Relaxed point defects in In2HfO5 (Pnma)

Each is one defect in a periodic cell, named by the atoms that it adds and removes. Nearby atoms may have rearranged, and its site needn't be the most stable one. Unless it was free, the lattice is the bulk crystal's, which may come from another functional.

In in place of one O atom (Hf16In33O79, charge +3), loosely relaxed in r2SCAN:
128
Lattice="7.367 -7.2586 0 7.367 7.2586 0 0 0 15.3227" pbc="T T T"
O 6.322 -2.712 0.024
O 6.309 0.905 0.044
O 6.32 4.523 0.019
O 8.458 -0.936 0.054
O 8.454 2.746 0.052
O 11.716 -0.902 0.506
O 11.713 2.716 0.509
O 3.987 -0.889 0.747
O 3.989 2.702 0.746
Hf 4.509 -2.719 1.154
Hf 11.876 -2.724 1.152
Hf 4.58 0.905 1.151
Hf 11.861 0.907 1.171
In 8.076 0.906 1.329
In 8.005 -6.35 1.427
In 8.06 -2.702 1.386
In 8.059 4.516 1.385
O 10.105 -2.636 2.296
O 2.696 0.908 2.326
O 10.118 0.908 2.292
O 10.104 4.452 2.298
O 13.094 0.913 2.746
O 7.851 2.706 2.749
O 7.911 -4.503 2.751
O 5.626 -2.721 2.783
O 7.847 -0.889 2.75
O 5.592 0.91 2.807
O 5.635 4.548 2.775
O 7.916 6.323 2.753
In 9.81 -0.9 3.638
In 9.811 2.722 3.64
In 9.867 -4.527 3.659
In 2.506 -0.915 3.664
In 6.139 -4.532 3.936
In 13.509 -0.9 3.932
In 6.102 -0.901 3.963
In 6.107 2.727 3.955
O 9.301 0.909 4.805
O 9.358 -2.663 4.887
O 11.573 -0.81 4.893
O 11.572 2.63 4.896
O 4.223 2.812 4.93
O 9.366 4.486 4.892
O 4.225 -0.976 4.957
O 2.204 0.91 5.011
O 6.36 0.915 5.328
O 6.558 -6.351 5.366
O 6.412 -2.873 5.372
O 6.412 4.69 5.364
In 4.315 -2.87 6.234
In 11.683 -2.565 6.23
In 4.367 0.94 6.256
In 11.765 0.909 6.299
Hf 8.133 -2.662 6.439
Hf 8.207 0.905 6.376
Hf 8.129 4.473 6.437
Hf 8.233 -6.354 6.461
O 7.593 -0.82 6.99
O 7.599 2.63 6.991
O 8.462 -4.51 7.108
O 1.086 -0.94 7.111
O 9.894 -2.276 7.57
O 9.899 0.906 7.62
O 9.886 4.086 7.571
O 4.833 -4.669 7.653
O 4.615 -1.364 7.733
O 12.197 -0.773 7.651
O 4.606 3.132 7.686
O 2.979 0.897 7.989
O 7.008 -6.353 8.2
O 6.999 -2.81 8.305
O 6.964 4.619 8.285
O 5.91 0.902 8.379
In 10.061 -4.091 8.677
In 2.69 -1.36 8.68
Hf 6.456 -0.992 8.802
Hf 6.463 2.795 8.797
Hf 6.518 -4.587 8.858
Hf 6.515 6.398 8.857
In 10.328 -0.775 9.036
In 10.334 2.588 9.036
In 4.187 0.905 9.825
O 8.205 -0.772 9.904
O 8.2 2.584 9.901
O 8.369 -4.607 9.974
O 0.996 -0.857 9.972
O 3.101 -2.863 10.346
O 10.464 -2.586 10.341
O 5.415 -4.58 10.449
O 5.348 -0.994 10.449
O 12.776 -0.868 10.446
O 10.504 0.908 10.434
O 5.332 2.815 10.426
In 8.48 0.903 11.329
In 8.6 -2.747 11.364
In 1.236 0.901 11.396
In 8.602 4.552 11.366
In 4.889 4.562 11.645
In 4.894 -2.754 11.65
In 12.282 0.904 11.669
In 4.787 0.897 12.427
O 9.243 -4.58 12.485
O 1.88 -0.873 12.484
O 6.862 -6.356 12.61
O 6.88 -2.852 12.585
O 8.976 -0.917 12.566
O 8.976 2.724 12.565
O 6.877 4.659 12.581
O 6.851 0.904 12.736
O 11.948 -0.871 12.994
O 11.949 2.68 12.997
O 4.722 2.933 13.148
O 4.723 -1.131 13.16
In 6.593 -4.567 14.035
In 6.804 -1.017 13.973
In 6.799 2.825 13.969
In 6.587 6.376 14.035
Hf 10.205 -0.893 14.134
Hf 10.203 2.704 14.134
Hf 2.781 -0.92 14.237
Hf 2.783 2.73 14.233
O 3.548 0.904 14.332
O 3.106 -2.746 14.726
O 10.483 -2.703 14.718
O 10.383 0.906 14.813
O 8.423 -4.603 15.32
O 1.053 -0.842 15.321
O 13.661 0.906 15.312

In in place of one O atom (Hf16In33O79, charge +5), loosely relaxed in r2SCAN:
128
Lattice="7.367 -7.2586 0 7.367 7.2586 0 0 0 15.3227" pbc="T T T"
O 6.268 0.909 0.066
O 11.667 -0.948 0.524
O 11.668 2.764 0.524
Hf 11.823 0.908 1.076
Hf 11.841 -2.781 1.154
Hf 4.475 -2.662 1.155
Hf 4.642 0.908 1.175
In 8.123 0.911 1.243
In 7.735 -6.351 1.276
In 7.933 -2.63 1.27
In 7.935 4.449 1.271
O 3.761 -0.788 1.639
O 3.76 2.603 1.638
O 10.011 -2.374 2.191
O 10.014 4.19 2.192
O 10.114 0.908 2.253
O 7.961 -4.565 2.608
O 7.766 -0.818 2.647
O 13.148 0.908 2.59
O 7.767 2.637 2.65
O 7.959 6.378 2.608
O 5.744 -2.871 2.681
O 5.739 4.685 2.683
O 5.45 0.909 3.017
In 9.798 -4.077 3.48
In 2.429 -1.368 3.483
In 9.764 -0.784 3.642
In 9.767 2.597 3.643
In 6.156 -4.601 3.914
In 13.519 -0.845 3.914
In 6.207 -1.158 3.974
In 6.205 2.973 3.974
O 2.059 0.901 4.506
In 4.117 0.906 4.634
O 4.162 -1.224 4.744
O 4.16 3.036 4.744
O 9.192 -2.518 4.805
O 9.097 0.907 4.818
O 9.19 4.331 4.806
O 11.564 -0.788 4.868
O 11.567 2.603 4.867
O 6.581 -6.353 5.232
O 6.418 -2.856 5.363
O 6.416 4.671 5.363
O 6.098 0.905 5.53
In 4.413 -2.864 6.337
In 11.778 -2.576 6.338
Hf 0.981 0.906 6.323
In 11.838 0.908 6.291
Hf 8.219 -2.678 6.515
Hf 8.217 4.494 6.515
Hf 8.285 0.907 6.578
O 8.273 -4.552 7.039
O 0.91 -0.892 7.044
O 7.658 -0.86 7.007
O 7.659 2.675 7.008
In 4.882 0.906 7.284
O 2.799 0.909 7.542
O 4.826 -4.614 7.6
O 10 -2.527 7.625
O 12.192 -0.827 7.601
O 9.999 4.342 7.624
O 9.984 0.909 7.657
O 4.765 -1.152 7.826
O 4.766 2.965 7.824
O 6.905 -6.352 8.003
O 6.92 -2.801 8.264
O 6.916 4.617 8.262
O 6.627 0.907 8.502
Hf 6.578 -4.609 8.797
Hf 6.577 6.423 8.798
In 2.883 -0.987 8.923
In 2.888 2.799 8.926
Hf 6.645 -1.018 8.98
Hf 6.644 2.832 8.979
In 10.495 -0.894 9.071
In 10.496 2.713 9.069
O 8.312 -4.571 9.943
O 0.943 -0.875 9.945
O 8.418 -0.905 9.959
O 8.417 2.723 9.959
O 5.34 -4.555 10.334
O 12.704 -0.89 10.335
O 3.224 0.907 10.278
O 10.541 -2.756 10.379
O 3.174 -2.687 10.377
O 10.543 0.91 10.412
O 5.538 -0.946 10.589
O 5.537 2.758 10.588
In 8.624 -2.735 11.338
In 1.272 0.908 11.252
In 8.625 4.55 11.339
In 8.647 0.911 11.383
In 4.898 -2.712 11.638
In 4.898 0.905 11.64
In 12.295 0.905 11.602
In 4.897 4.522 11.64
O 6.853 -6.354 12.482
O 9.106 -4.584 12.474
O 1.739 -0.861 12.474
O 6.857 -2.777 12.564
O 9.055 -0.963 12.574
O 6.889 0.907 12.607
O 9.055 2.78 12.575
O 6.856 4.59 12.563
O 4.594 -4.5 12.961
O 11.96 -0.945 12.961
O 4.592 -0.826 13.11
O 4.592 2.639 13.11
In 6.741 -0.917 13.842
In 6.738 2.729 13.843
In 6.599 -4.55 13.882
In 6.596 6.359 13.883
Hf 2.74 -0.831 14.108
Hf 2.74 2.645 14.108
Hf 10.244 -0.971 14.166
Hf 10.245 2.788 14.167
O 10.46 0.908 14.656
O 10.557 -2.865 14.755
O 3.19 -2.578 14.756
O 3.235 0.907 14.927
O 13.534 0.906 15.13
O 8.298 -4.547 15.233
O 0.931 -0.899 15.233
O 6.172 -2.485 15.284
O 8.443 -0.902 15.277
O 8.443 2.719 15.276
O 6.171 4.299 15.286

In in place of one O atom (Hf16In33O79, charge +2, atomic moments summing to 0.8 μB), relaxed in r2SCAN:
128
Lattice="7.367 -7.2586 0 7.367 7.2586 0 0 0 15.3227" pbc="T T T"
O 8.333 2.708 0.035
O 6.329 4.589 0.034
O 6.347 -2.738 0.064
O 8.408 -0.886 0.12
O 13.651 0.944 0.091
O 11.73 -0.882 0.491
O 11.7 2.716 0.471
O 4.292 2.756 0.526
O 4.157 -0.921 0.626
Hf 4.575 0.91 1.09
Hf 4.494 -2.742 1.169
Hf 11.869 -2.691 1.178
Hf 11.797 0.92 1.199
In 8.144 -2.731 1.33
In 8.09 4.523 1.318
In 8.064 -6.334 1.393
In 7.978 0.905 1.386
O 2.783 0.945 2.22
O 10.124 -2.709 2.332
O 10.063 0.899 2.325
O 10.086 4.481 2.292
O 7.889 -4.523 2.708
O 5.748 0.888 2.68
O 7.895 6.334 2.694
O 5.548 -2.759 2.82
O 7.872 -0.971 2.787
O 12.977 0.892 2.792
O 7.862 2.734 2.761
O 5.602 4.542 2.796
In 2.484 -0.922 3.633
In 9.846 -4.557 3.665
In 9.799 -0.925 3.699
In 9.792 2.707 3.679
In 6.121 -4.572 3.938
In 6.106 -0.939 3.938
In 13.495 -0.912 3.936
In 6.1 2.705 3.942
O 1.924 0.869 4.761
O 9.39 -2.735 4.911
O 4.217 -0.93 4.909
O 11.559 -0.89 4.934
O 9.325 0.888 4.88
O 11.55 2.639 4.902
O 4.213 2.684 4.895
O 9.398 4.522 4.882
O 6.428 0.858 5.301
O 6.415 4.601 5.323
O 6.419 -2.871 5.361
O 13.81 0.874 5.353
In 4.304 -2.843 6.209
In 11.71 -2.68 6.257
In 11.736 0.872 6.314
Hf 8.211 -6.417 6.387
Hf 8.145 -2.734 6.444
In 4.544 0.848 6.385
Hf 8.142 4.472 6.42
Hf 8.196 0.869 6.452
O 7.772 2.651 7.02
O 8.359 -4.589 7.09
O 7.792 -0.916 7.051
O 8.219 6.299 7.122
O 4.758 -4.638 7.63
O 4.708 -1.205 7.633
O 2.764 0.732 7.613
O 4.71 2.841 7.555
O 9.927 4.244 7.589
O 9.951 -2.533 7.66
O 12.141 -0.878 7.694
O 9.926 0.858 7.666
O 6.863 -6.355 8.081
O 6.914 -2.848 8.24
O 6.857 4.573 8.166
O 6.363 0.868 8.253
In 10.061 -4.528 8.491
In 2.81 -1.209 8.693
Hf 6.467 -4.616 8.833
Hf 6.487 -1.007 8.785
Hf 6.504 2.765 8.789
Hf 6.559 6.378 8.772
In 10.317 -0.886 9.032
In 10.328 2.604 9.013
O 8.247 -0.898 9.949
O 1.038 -0.833 9.913
O 8.273 2.612 9.897
O 8.207 -4.672 10.022
O 3.121 -2.823 10.339
O 5.321 -4.623 10.413
O 10.486 0.847 10.444
O 5.629 3.388 10.433
O 5.478 -1.277 10.464
O 12.992 -0.632 10.481
O 10.549 -2.516 10.657
In 3.755 2.538 11.041
In 8.507 0.902 11.334
In 8.634 4.542 11.349
In 8.542 -2.674 11.354
In 1.059 0.856 11.382
In 4.9 -2.936 11.677
In 12.234 0.975 11.707
In 5.118 4.98 11.743
In 4.875 0.255 11.768
O 9.349 -4.607 12.391
O 1.989 -0.79 12.394
O 6.904 -2.922 12.641
O 6.746 0.881 12.574
O 8.98 2.705 12.551
O 6.829 -6.306 12.718
O 8.903 -0.883 12.658
O 7.027 4.78 12.708
O 4.629 3.243 13.043
O 11.933 -0.722 13.092
O 11.891 2.674 13.052
O 4.714 -1.306 13.164
In 6.627 2.767 13.938
In 6.774 -0.985 14.013
In 6.584 -4.56 14.119
Hf 2.829 -0.9 14.183
Hf 10.156 -0.888 14.199
Hf 10.105 2.711 14.186
Hf 2.881 2.754 14.194
In 6.609 6.446 14.169
O 3.504 0.919 14.406
O 2.912 -2.741 14.829
O 10.259 -2.681 14.912
O 10.297 0.913 14.876
O 6.304 0.873 15.244
O 8.481 -4.646 15.269
O 1.108 -0.758 15.298

In in place of one O atom (Hf16In33O79, charge +4, atomic moments summing to 0.7 μB), relaxed in r2SCAN:
128
Lattice="7.367 -7.2586 0 7.367 7.2586 0 0 0 15.3227" pbc="T T T"
O 6.274 0.909 0.05
O 11.674 -0.946 0.52
O 11.675 2.762 0.521
Hf 11.835 0.908 1.078
Hf 11.844 -2.781 1.157
Hf 4.478 -2.661 1.158
Hf 4.643 0.908 1.152
In 8.127 0.912 1.238
In 7.752 -6.351 1.283
In 7.933 -2.63 1.269
In 7.936 4.448 1.27
O 3.757 -0.788 1.597
O 3.756 2.605 1.594
O 10.02 -2.375 2.193
O 10.121 0.909 2.247
O 10.022 4.192 2.194
O 7.956 -4.551 2.606
O 7.775 -0.814 2.638
O 13.148 0.908 2.598
O 7.776 2.634 2.641
O 7.955 6.368 2.605
O 5.742 -2.862 2.685
O 5.738 4.676 2.686
O 5.442 0.908 2.995
In 9.793 -4.075 3.484
In 2.423 -1.369 3.487
In 9.773 -0.781 3.638
In 9.777 2.597 3.639
In 6.161 -4.598 3.92
In 13.523 -0.848 3.92
In 6.222 -1.152 3.98
In 6.219 2.967 3.98
O 2.047 0.901 4.521
In 4.114 0.906 4.606
O 4.166 -1.225 4.742
O 4.163 3.036 4.743
O 9.19 -2.508 4.808
O 9.108 0.908 4.813
O 9.189 4.323 4.809
O 11.566 -0.79 4.87
O 11.57 2.605 4.869
O 6.574 -6.352 5.247
O 6.422 -2.859 5.369
O 6.42 4.675 5.368
O 6.132 0.907 5.507
In 4.41 -2.864 6.335
In 11.774 -2.578 6.336
Hf 0.975 0.906 6.334
In 11.833 0.908 6.293
Hf 8.218 -2.68 6.518
Hf 8.216 4.495 6.518
Hf 8.272 0.907 6.561
O 8.268 -4.553 7.049
O 7.668 -0.862 7.019
O 7.67 2.676 7.02
O 8.27 6.366 7.054
In 4.869 0.906 7.25
O 4.822 -4.612 7.608
O 9.997 -2.532 7.63
O 12.189 -0.828 7.607
O 2.786 0.908 7.58
O 9.997 4.346 7.629
O 9.974 0.907 7.651
O 4.763 -1.146 7.823
O 4.763 2.96 7.821
O 6.902 -6.352 8.019
O 6.918 -2.798 8.272
O 6.914 4.613 8.27
O 6.606 0.907 8.487
Hf 6.574 -4.606 8.804
Hf 6.573 6.42 8.804
In 2.883 -0.982 8.931
In 2.885 2.793 8.934
Hf 6.636 -1.013 8.978
Hf 6.634 2.828 8.977
In 10.487 -0.892 9.066
In 10.485 2.71 9.064
O 8.307 -4.57 9.953
O 0.939 -0.876 9.953
O 8.412 -0.899 9.959
O 8.41 2.716 9.959
O 5.343 -4.554 10.345
O 12.707 -0.891 10.344
O 3.219 0.907 10.301
O 10.539 -2.754 10.38
O 3.172 -2.689 10.379
O 10.546 0.91 10.409
O 5.536 -0.945 10.591
O 5.534 2.757 10.59
In 8.621 -2.734 11.337
In 1.269 0.907 11.262
In 8.621 4.548 11.337
In 8.647 0.91 11.379
In 4.895 -2.712 11.642
In 4.894 0.905 11.649
In 12.296 0.905 11.606
In 4.894 4.522 11.643
O 6.854 -6.354 12.489
O 9.108 -4.578 12.478
O 1.741 -0.868 12.477
O 6.857 -2.775 12.564
O 9.062 -0.961 12.569
O 6.888 0.907 12.603
O 9.062 2.777 12.57
O 6.855 4.587 12.563
O 4.595 -4.503 12.962
O 11.962 -0.942 12.962
O 4.592 -0.833 13.111
O 4.592 2.646 13.111
In 6.739 -0.917 13.84
In 6.736 2.729 13.842
In 6.599 -4.547 13.887
In 6.596 6.356 13.889
Hf 2.739 -0.838 14.112
Hf 2.739 2.652 14.113
Hf 10.245 -0.968 14.164
Hf 10.246 2.785 14.165
O 10.562 -2.856 14.749
O 10.465 0.908 14.658
O 3.195 -2.586 14.752
O 3.235 0.907 14.905
O 13.545 0.907 15.136
O 8.301 -4.537 15.23
O 0.934 -0.911 15.229
O 6.172 -2.484 15.281
O 8.445 -0.902 15.269
O 8.444 2.718 15.269
O 6.171 4.3 15.282

In in place of one Hf atom (Hf15In33O80, charge -1), loosely relaxed in r2SCAN:
128
Lattice="7.367 -7.2586 0 7.367 7.2586 0 0 0 15.3227" pbc="T T T"
O 8.427 -4.543 0.032
O 1.06 -0.904 0.031
O 8.422 -0.914 0.015
O 8.422 2.728 0.013
O 4.353 -0.913 0.53
O 11.717 -0.906 0.502
O 4.352 2.726 0.531
O 11.716 2.719 0.503
Hf 4.512 -2.731 1.175
Hf 11.88 -2.714 1.176
Hf 4.511 0.907 1.181
Hf 11.869 0.906 1.162
In 8.064 -6.354 1.339
In 8.075 -2.731 1.33
In 8.088 0.907 1.313
In 8.075 4.543 1.33
O 10.12 -2.717 2.303
O 2.744 0.907 2.271
O 10.118 0.907 2.296
O 10.12 4.532 2.303
O 7.879 -0.912 2.724
O 13.023 0.909 2.743
O 7.879 2.728 2.724
O 7.894 -4.551 2.755
O 5.665 -2.747 2.767
O 5.636 0.91 2.793
O 5.666 4.564 2.766
O 7.896 6.366 2.755
In 9.826 -4.532 3.705
In 2.461 -0.908 3.705
In 9.797 -0.904 3.714
In 9.795 2.723 3.716
In 6.122 -4.552 3.979
In 6.146 -0.918 3.976
In 13.491 -0.888 3.978
In 6.145 2.738 3.978
O 9.222 0.908 4.832
O 9.29 -2.731 4.872
O 4.236 -0.996 4.899
O 11.552 -0.89 4.925
O 2.244 0.909 4.917
O 11.549 2.705 4.927
O 4.235 2.814 4.899
O 9.293 4.55 4.873
O 13.789 0.91 5.304
O 6.44 -2.761 5.356
O 6.385 0.909 5.38
O 6.441 4.575 5.356
In 4.41 -2.728 6.35
In 4.292 0.909 6.264
In 8.238 -6.349 6.438
In 11.778 -2.714 6.351
In 11.854 0.905 6.41
Hf 8.184 -2.767 6.505
Hf 8.177 0.907 6.494
Hf 8.187 4.582 6.504
O 8.016 -0.927 7.121
O 8.017 2.741 7.123
O 8.054 -4.548 7.249
O 8.04 6.364 7.238
O 4.718 -4.496 7.646
O 4.743 -0.906 7.628
O 12.087 -0.949 7.647
O 9.998 0.905 7.648
O 4.741 2.722 7.631
O 9.991 -2.721 7.674
O 2.685 0.903 7.744
O 9.99 4.537 7.675
O 6.485 -6.35 8.173
O 6.672 -2.729 8.171
O 6.748 0.906 8.201
O 6.676 4.542 8.174
Hf 6.55 -4.548 8.83
Hf 6.515 -0.913 8.809
Hf 6.514 2.725 8.81
Hf 6.553 6.364 8.828
In 2.934 -0.896 8.948
In 2.924 2.708 8.942
In 10.324 -0.919 8.959
In 10.32 2.729 8.957
O 8.302 -0.923 9.947
O 8.302 2.731 9.947
O 8.286 -4.552 9.998
O 0.922 -0.894 9.995
O 3.165 -2.705 10.393
O 10.532 -2.746 10.392
O 3.168 0.906 10.441
O 10.531 0.904 10.378
O 5.413 -4.529 10.456
O 5.441 -0.907 10.457
O 12.78 -0.921 10.455
O 5.448 2.716 10.462
In 8.606 -2.726 11.348
In 8.599 0.902 11.33
In 8.604 4.532 11.346
In 1.247 0.903 11.373
In 4.928 -2.723 11.617
In 4.932 0.905 11.626
In 12.297 0.903 11.605
In 4.929 4.53 11.616
O 9.105 -0.908 12.527
O 9.105 2.715 12.527
O 6.852 -6.353 12.587
O 9.08 -4.531 12.566
O 6.854 -2.719 12.589
O 1.714 -0.921 12.564
O 6.858 0.904 12.592
O 6.855 4.531 12.589
O 4.62 -4.543 13.025
O 4.617 -0.917 13.029
O 11.986 -0.906 13.024
O 4.618 2.727 13.03
In 6.661 -4.539 13.997
In 6.65 -0.911 14.006
In 6.652 2.725 14.004
In 6.66 6.353 13.998
Hf 10.225 -0.91 14.143
Hf 10.225 2.722 14.142
Hf 2.858 -0.912 14.159
Hf 2.859 2.724 14.16
O 3.019 -2.727 14.809
O 10.385 -2.719 14.811
O 3.045 0.906 14.791
O 10.367 0.906 14.801
O 6.311 -2.729 15.3
O 6.311 0.907 15.306
O 13.678 0.907 15.292
O 6.311 4.541 15.3
